Relaxed structures from a DFT study of O on Te's site at the coherent twin boundary on (111) in CdTe (F-43m)

They can include metastable forms and reference structures, such as a clean host or a free molecule. Learned potentials proposed many of the starting structures, and made any amorphous part.

A guest at one site (Cd120OTe119), relaxed in r2SCAN:
240
Lattice="13.9106 -8.0313 0 0 16.0625 0 0 0 37.8799" pbc="T T T"
Cd 11.587 -4.035 0.014
Cd 4.621 0.015 0.015
Cd 9.273 0 0.02
Cd 2.323 3.996 0.015
Cd 11.611 4.021 0.014
Cd 4.637 8.031 0.02
Cd 9.288 8.046 0.014
Cd 2.299 12.052 0.014
Cd 13.909 8.03 0.554
Te 11.684 -4.149 2.845
Te 6.938 -4.005 2.831
Te 4.474 -0.013 2.846
Te 2.225 3.881 2.846
Te 6.972 4.025 2.831
Te 11.661 4.162 2.845
Te 0 8.011 2.831
Te 9.435 8.018 2.846
Te 2.249 12.193 2.845
O -0.001 16.062 2.834
Te 9.274 0 2.858
Te 4.636 8.031 2.857
Cd -0.001 2.155 3.587
Cd 12.042 6.952 3.587
Cd 1.865 14.983 3.587
Cd 9.272 -5.353 3.738
Cd 4.638 2.678 3.739
Cd 0 10.707 3.738
Cd 11.606 -1.423 3.751
Cd 6.874 -1.307 3.751
Cd 9.339 2.732 3.752
Cd 2.304 6.607 3.751
Cd 7.035 6.723 3.751
Cd 4.571 10.763 3.752
Te 2.241 -1.294 6.453
Te 0.001 2.586 6.453
Te 11.671 6.737 6.454
Te 9.28 -5.357 6.587
Te 11.587 -1.364 6.59
Te 6.937 -1.321 6.589
Te 4.633 2.674 6.587
Te 9.299 2.684 6.59
Te 2.326 6.667 6.59
Te 6.975 6.71 6.59
Te 0.001 10.714 6.587
Te 4.613 10.715 6.59
Cd 4.569 -2.638 7.448
Cd 0.001 5.275 7.447
Cd 9.343 5.394 7.449
Cd 11.608 -6.702 7.541
Cd 9.251 -2.686 7.537
Cd 2.304 1.33 7.54
Cd 11.613 1.323 7.536
Cd 6.96 1.363 7.537
Cd 4.661 5.345 7.537
Cd 2.3 9.354 7.536
Cd 6.953 9.394 7.536
Cd 0.001 13.403 7.541
Te 4.613 -2.661 10.318
Te 0.001 5.326 10.318
Te 9.3 5.371 10.319
Te 11.593 -6.691 10.381
Te 9.263 -2.673 10.383
Te 2.32 1.341 10.38
Te 6.965 1.349 10.383
Te 11.597 1.328 10.382
Te 4.65 5.358 10.383
Te 2.316 9.359 10.382
Te 6.948 9.381 10.382
Te 0.001 13.385 10.381
Cd 9.27 -5.35 11.329
Cd 11.607 -1.359 11.31
Cd 2.318 -1.336 11.336
Cd 6.931 -1.337 11.311
Cd 0.001 2.677 11.336
Cd 4.642 2.681 11.329
Cd 9.288 2.702 11.311
Cd 2.306 6.672 11.311
Cd 6.982 6.694 11.311
Cd 11.595 6.696 11.336
Cd 0.001 10.704 11.33
Cd 4.625 10.733 11.31
Te 9.275 -5.353 14.174
Te 2.321 -1.338 14.176
Te 6.95 -1.339 14.158
Te 11.599 -1.342 14.158
Te 0.001 2.679 14.176
Te 4.638 2.678 14.173
Te 9.277 2.685 14.158
Te 2.315 6.689 14.158
Te 6.964 6.692 14.158
Te 11.593 6.693 14.176
Te 0.001 10.709 14.174
Te 4.636 10.717 14.158
Cd 6.955 -4.013 15.123
Cd 11.592 -4.013 15.128
Cd 0.001 0.001 15.127
Cd 4.64 0.002 15.129
Cd 9.275 0.001 15.1
Cd 2.321 4.018 15.128
Cd 6.958 4.018 15.122
Cd 11.593 4.015 15.129
Cd 0.001 8.03 15.123
Cd 4.638 8.033 15.1
Cd 9.273 8.033 15.128
Cd 2.32 12.046 15.128
Te 6.956 -4.014 17.967
Te 11.592 -4.014 17.972
Te 0.001 0.001 17.971
Te 4.639 0.001 17.972
Te 9.275 0.001 17.951
Te 2.321 4.017 17.972
Te 6.957 4.017 17.967
Te 11.593 4.015 17.972
Te 0.001 8.031 17.968
Te 4.638 8.032 17.951
Te 9.273 8.032 17.972
Te 2.32 12.046 17.972
Cd 11.593 -6.692 18.925
Cd 4.638 -2.677 18.925
Cd 9.273 -2.672 18.921
Cd 2.32 1.339 18.925
Cd 6.961 1.338 18.921
Cd 11.59 1.335 18.922
Cd 0.001 5.355 18.925
Cd 4.64 5.359 18.921
Cd 9.275 5.355 18.925
Cd 2.323 9.366 18.921
Cd 6.951 9.37 18.921
Cd 0.001 13.386 18.925
Te 11.593 -6.693 21.769
Te 4.637 -2.677 21.769
Te 9.274 -2.674 21.767
Te 2.319 1.339 21.77
Te 6.958 1.338 21.767
Te 11.591 1.337 21.767
Te 0 5.354 21.769
Te 4.638 5.357 21.767
Te 9.274 5.354 21.769
Te 2.321 9.368 21.767
Te 6.953 9.369 21.767
Te 0.001 13.386 21.77
Cd 9.272 -5.353 22.718
Cd 2.319 -1.339 22.724
Cd 6.955 -1.339 22.726
Cd 11.593 -1.34 22.726
Cd 0 2.677 22.725
Cd 4.639 2.678 22.718
Cd 9.275 2.678 22.726
Cd 2.318 6.692 22.726
Cd 6.957 6.692 22.726
Cd 11.592 6.693 22.725
Cd 0.001 10.707 22.719
Cd 4.637 10.71 22.726
Te 9.276 -5.356 25.564
Te 2.319 -1.339 25.569
Te 6.953 -1.342 25.571
Te 11.596 -1.339 25.571
Te 0 2.677 25.569
Te 4.634 2.676 25.564
Te 9.272 2.681 25.571
Te 2.314 6.692 25.57
Te 6.958 6.69 25.571
Te 11.592 6.693 25.569
Te 0 10.711 25.564
Te 4.638 10.712 25.571
Cd 6.962 -4.02 26.533
Cd 11.592 -4.018 26.53
Cd 0 0 26.526
Cd 4.635 0.002 26.53
Cd 9.274 0 26.517
Cd 2.319 4.013 26.53
Cd 6.948 4.012 26.533
Cd 11.594 4.016 26.53
Cd 0 8.039 26.533
Cd 4.637 8.031 26.517
Cd 9.275 8.033 26.53
Cd 2.316 12.048 26.53
Te 6.976 -4.029 29.384
Te 11.595 -4.018 29.38
Te 0 -0.001 29.376
Te 4.634 -0.003 29.381
Te 9.273 -0.001 29.365
Te 2.315 4.014 29.381
Te 6.934 4.003 29.384
Te 11.591 4.018 29.381
Te 4.637 8.03 29.364
Te 9.276 8.028 29.381
Te 0 8.055 29.383
Te 2.319 12.05 29.381
Cd 2.314 -1.337 30.339
Cd 6.958 -1.345 30.317
Cd 11.595 -1.334 30.317
Cd 0 2.671 30.338
Cd 9.267 2.676 30.317
Cd 2.315 6.697 30.317
Cd 6.952 6.686 30.317
Cd 11.596 6.694 30.338
Cd 4.643 10.707 30.317
Cd 9.293 -5.366 30.365
Cd 4.617 2.665 30.365
Cd 0 10.73 30.365
Te 9.319 -5.381 33.213
Te 2.317 -1.338 33.186
Te 6.963 -1.347 33.158
Te 11.595 -1.327 33.158
Te 0 2.675 33.185
Te 4.59 2.65 33.213
Te 9.262 2.674 33.158
Te 2.315 6.704 33.158
Te 6.946 6.684 33.158
Te 11.593 6.693 33.185
Te 4.648 10.705 33.158
Te -0.001 10.761 33.213
Cd 4.644 -2.682 34.111
Cd 9.285 -2.683 34.107
Cd 6.944 1.331 34.107
Cd 11.591 1.351 34.107
Cd 4.625 5.348 34.108
Cd 9.265 5.349 34.111
Cd 0 5.363 34.111
Cd 2.319 9.382 34.107
Cd 6.965 9.362 34.107
Cd 11.642 -6.722 34.21
Cd 2.267 1.309 34.211
Cd 0 13.444 34.21
Te 4.628 -2.672 36.945
Te 9.283 -2.68 36.949
Te 6.947 1.331 36.949
Te 11.589 1.349 36.949
Te 0 5.345 36.945
Te 4.626 5.351 36.95
Te 9.282 5.359 36.945
Te 2.321 9.38 36.949
Te 6.963 9.363 36.949
Te 11.691 -6.75 37.074
Te 2.218 1.281 37.075
Te 0 13.499 37.074
Cd 6.949 -4.012 37.871
Cd 6.961 4.019 37.871
Cd 0 8.025 37.871

A guest at one site (Cd120OTe119), relaxed in r2SCAN:
240
Lattice="13.9106 -8.0313 0 0 16.0625 0 0 0 37.8799" pbc="T T T"
Cd 0 -0.001 -0.002
Cd 9.274 -0.001 0.007
Cd 4.637 8.031 0.007
Te 6.958 -4.018 2.841
Te 11.593 -4.016 2.839
Te 0 -0.001 2.842
Te 4.637 -0.002 2.84
Te 2.318 4.015 2.84
Te 6.953 4.013 2.841
Te 11.592 4.015 2.839
Te 0 8.034 2.841
Te 9.274 8.03 2.839
Te 2.319 12.046 2.84
Te 9.274 -0.001 2.853
Te 4.637 8.03 2.853
Cd 9.277 -5.357 3.797
Cd 2.319 -1.34 3.794
Cd 6.952 -1.343 3.8
Cd 11.597 -1.341 3.8
Cd 0 2.677 3.794
Cd 4.634 2.674 3.797
Cd 9.273 2.681 3.8
Cd 2.314 6.69 3.8
Cd 6.959 6.689 3.8
Cd 11.592 6.691 3.794
Cd 0 10.712 3.797
Cd 4.638 10.712 3.801
Te 9.28 -5.358 6.64
Te 2.316 -1.338 6.64
Te 6.943 -1.344 6.646
Te 11.602 -1.347 6.646
Te 0 2.674 6.64
Te 4.631 2.673 6.64
Te 9.276 2.69 6.646
Te 2.308 6.684 6.646
Te 6.967 6.687 6.646
Te 11.595 6.694 6.64
Te 0 10.715 6.64
Te 4.635 10.721 6.646
Cd 11.599 -6.697 7.606
Cd 4.622 -2.669 7.634
Cd 9.271 -2.676 7.586
Cd 2.312 1.334 7.606
Cd 6.958 1.339 7.586
Cd 11.592 1.335 7.586
Cd 0 5.336 7.634
Cd 4.639 5.355 7.586
Cd 9.289 5.362 7.634
Cd 2.318 9.367 7.586
Cd 6.953 9.371 7.585
Cd 0 13.393 7.606
Te 9.263 -2.675 10.433
Te 6.963 1.347 10.433
Te 11.596 1.327 10.433
Te 4.648 5.356 10.433
Te 2.315 9.359 10.433
Te 6.948 9.378 10.433
Te 11.593 -6.694 10.459
Te 4.591 -2.651 10.487
Te 2.318 1.338 10.458
Te 0 5.301 10.488
Te 9.319 5.38 10.488
Te 0 13.386 10.459
Cd 9.266 -5.35 11.387
Cd 11.591 -1.351 11.382
Cd 6.945 -1.332 11.382
Cd 4.645 2.681 11.387
Cd 9.285 2.682 11.382
Cd 2.32 6.68 11.382
Cd 6.965 6.7 11.382
Cd 0 10.699 11.387
Cd 4.626 10.713 11.382
Cd 2.268 -1.31 11.483
Cd 0 2.618 11.483
Cd 11.643 6.722 11.483
Te 9.283 -5.359 14.221
Te 6.948 -1.331 14.224
Te 11.59 -1.348 14.224
Te 4.628 2.672 14.22
Te 9.283 2.68 14.224
Te 2.321 6.683 14.224
Te 6.962 6.7 14.224
Te 0 10.719 14.221
Te 4.627 10.711 14.224
Te 2.22 -1.281 14.347
Te 0 2.563 14.347
Te 11.691 6.75 14.347
Cd 6.961 -4.019 15.145
Cd 6.949 4.013 15.145
Cd 0 8.038 15.145
Cd 11.612 -4.02 15.169
Cd 4.622 -0.015 15.169
Cd 9.274 0 15.175
Cd 2.298 4.011 15.169
Cd 11.586 4.036 15.169
Cd 4.637 8.032 15.175
Cd 9.288 8.017 15.169
Cd 2.324 12.067 15.169
Cd 0 0.001 15.705
Te 11.662 -4.16 18
Te 6.972 -4.025 17.985
O 0 0.001 17.984
Te 4.476 0.013 18
Te 9.274 0.001 18.012
Te 2.248 3.871 18
Te 6.938 4.006 17.985
Te 11.683 4.15 18
Te 4.637 8.032 18.012
Te 9.435 8.044 17.999
Te 0 8.052 17.985
Te 2.227 12.181 17.999
Cd 12.043 -6.953 18.737
Cd 1.867 1.079 18.737
Cd 0 13.907 18.737
Cd 4.639 -2.677 18.896
Cd 9.34 -2.731 18.906
Cd 6.874 1.309 18.906
Cd 11.606 1.424 18.906
Cd 4.57 5.3 18.906
Cd 0 5.357 18.896
Cd 9.271 5.354 18.896
Cd 7.036 9.34 18.906
Cd 2.304 9.455 18.906
Te 11.67 -6.737 21.603
Te 2.241 1.294 21.603
Te 0 13.476 21.603
Te 4.634 -2.675 21.745
Te 9.299 -2.684 21.745
Te 6.936 1.322 21.745
Te 11.587 1.365 21.745
Te 4.611 5.347 21.745
Te 0 5.352 21.745
Te 9.276 5.357 21.745
Te 2.324 9.397 21.745
Te 6.975 9.353 21.745
Cd 9.343 -5.393 22.6
Cd 4.567 2.638 22.6
Cd 0 10.789 22.6
Cd 6.961 -1.361 22.688
Cd 2.303 -1.329 22.686
Cd 11.609 -1.321 22.688
Cd 0 2.66 22.685
Cd 9.25 2.684 22.688
Cd 2.301 6.711 22.688
Cd 6.949 6.671 22.688
Cd 11.608 6.703 22.685
Cd 4.66 10.715 22.688
Te 9.303 -5.371 25.464
Te 2.317 -1.337 25.52
Te 6.961 -1.346 25.529
Te 11.596 -1.329 25.529
Te 0 2.675 25.52
Te 4.608 2.661 25.464
Te 9.264 2.676 25.529
Te 2.315 6.702 25.529
Te 6.949 6.685 25.529
Te 11.594 6.694 25.52
Te 0 10.743 25.464
Te 4.647 10.708 25.529
Cd 6.988 -4.034 26.455
Cd 11.591 -4.014 26.471
Cd 0 0 26.482
Cd 4.639 0.001 26.471
Cd 9.274 0 26.483
Cd 2.32 4.017 26.471
Cd 6.923 3.997 26.455
Cd 11.592 4.014 26.471
Cd 4.637 8.032 26.483
Cd 9.272 8.032 26.471
Cd 0 8.069 26.455
Cd 2.319 12.046 26.471
Te 6.966 -4.021 29.31
Te 11.592 -4.014 29.321
Te 0 0 29.329
Te 4.638 0.001 29.321
Te 9.274 0 29.33
Te 2.319 4.017 29.321
Te 6.945 4.01 29.31
Te 11.592 4.015 29.32
Te 0 8.044 29.31
Te 4.637 8.032 29.33
Te 9.273 8.032 29.32
Te 2.319 12.046 29.32
Cd 9.277 -5.356 30.284
Cd 2.321 -1.34 30.276
Cd 6.955 -1.345 30.272
Cd 11.599 -1.335 30.272
Cd 0 2.68 30.277
Cd 4.634 2.676 30.284
Cd 9.268 2.681 30.272
Cd 2.312 6.697 30.272
Cd 6.956 6.686 30.272
Cd 11.59 6.692 30.276
Cd 0 10.713 30.284
Cd 4.643 10.712 30.272
Te 9.274 -5.354 33.126
Te 2.32 -1.339 33.121
Te 6.955 -1.341 33.118
Te 11.594 -1.338 33.118
Te 0 2.678 33.121
Te 4.637 2.677 33.126
Te 9.273 2.678 33.118
Te 2.317 6.693 33.118
Te 6.956 6.691 33.118
Te 11.591 6.692 33.121
Te 0 10.708 33.126
Te 4.639 10.709 33.118
Cd 11.594 -6.694 34.076
Cd 4.638 -2.678 34.078
Cd 9.275 -2.675 34.076
Cd 2.317 1.337 34.077
Cd 6.958 1.336 34.075
Cd 11.59 1.338 34.076
Cd 0 5.355 34.078
Cd 4.636 5.357 34.076
Cd 9.273 5.353 34.078
Cd 2.322 9.369 34.076
Cd 6.954 9.367 34.076
Cd 0 13.387 34.076
Te 11.593 -6.693 36.921
Te 4.638 -2.678 36.922
Te 9.274 -2.675 36.921
Te 2.318 1.338 36.921
Te 6.958 1.336 36.921
Te 11.59 1.337 36.921
Te 0 5.355 36.922
Te 4.637 5.356 36.921
Te 9.273 5.353 36.922
Te 2.321 9.368 36.921
Te 6.954 9.368 36.921
Te 0 13.385 36.921
Cd 6.957 -4.017 37.876
Cd 11.592 -4.016 37.875
Cd 4.638 0 37.875
Cd 2.319 4.016 37.875
Cd 6.954 4.014 37.876
Cd 11.592 4.015 37.874
Cd 0 8.033 37.876
Cd 9.274 8.031 37.874
Cd 2.319 12.046 37.875
